Relaxed crystal structures

Sc8Mg5Al7 (R-3m), relaxed in PBE:
{"group": "R-3m", "cell": {"a": 4.826, "c": 60.31}, "sites": [["Al", "3a", 0, 0, 0], ["Sc", "6c", 0, 0, 0.3491], ["Al", "6c", 0, 0, 0.6993], ["Sc", "6c", 0, 0, 0.0486], ["Al", "6c", 0, 0, 0.3974], ["Sc", "6c", 0, 0, 0.7479], ["Al", "6c", 0, 0, 0.0987], ["Sc", "6c", 0, 0, 0.4455], ["Mg", "6c", 0, 0, 0.7992], ["Mg", "6c", 0, 0, 0.1472], ["Mg", "3b", 0, 0, 0.5]]}
